Relaxed point defects in Ga6CuNi3 (P3m1)

Each is one defect in a periodic cell, named by the atoms that it adds and removes. Nearby atoms may have rearranged, and its site needn't be the most stable one. Unless it was free, the lattice is the bulk crystal's, which may come from another functional.

One interstitial He atom (Cu3Ga18HeNi9), relaxed in r2SCAN with the lattice free:
31
Lattice="-6.1054 -3.525 0 6.1054 -3.525 0 0 0 9.7669" pbc="T T T"
Cu 0 -4.713 0.71
Cu -2.024 -1.168 0.71
Cu 2.024 -1.168 0.71
Ga 0 -2.425 1.802
Ga -4.006 -2.313 1.802
Ga 4.006 -2.313 1.802
He 0 0 2.298
Ga 0 -4.667 3.199
Ga -2.064 -1.191 3.199
Ga 2.064 -1.191 3.199
Ni -4.076 -2.353 4.211
Ni 4.076 -2.353 4.211
Ni 0 -2.343 4.211
Ga -2.035 -3.525 4.922
Ga 2.035 -3.525 4.922
Ga 0 0 4.955
Ni 0 -4.7 5.599
Ni -2.035 -1.175 5.599
Ni 2.035 -1.175 5.599
Ga -4.074 -2.352 6.646
Ga 4.074 -2.352 6.646
Ga 0 -2.346 6.646
Ga 0 -4.678 7.982
Ga -2.054 -1.186 7.982
Ga 2.054 -1.186 7.982
Ni -4.073 -2.351 9.122
Ni 4.073 -2.351 9.122
Ni 0 -2.347 9.122
Ga 0 0 9.477
Ga -2.035 -3.525 9.582
Ga 2.035 -3.525 9.582
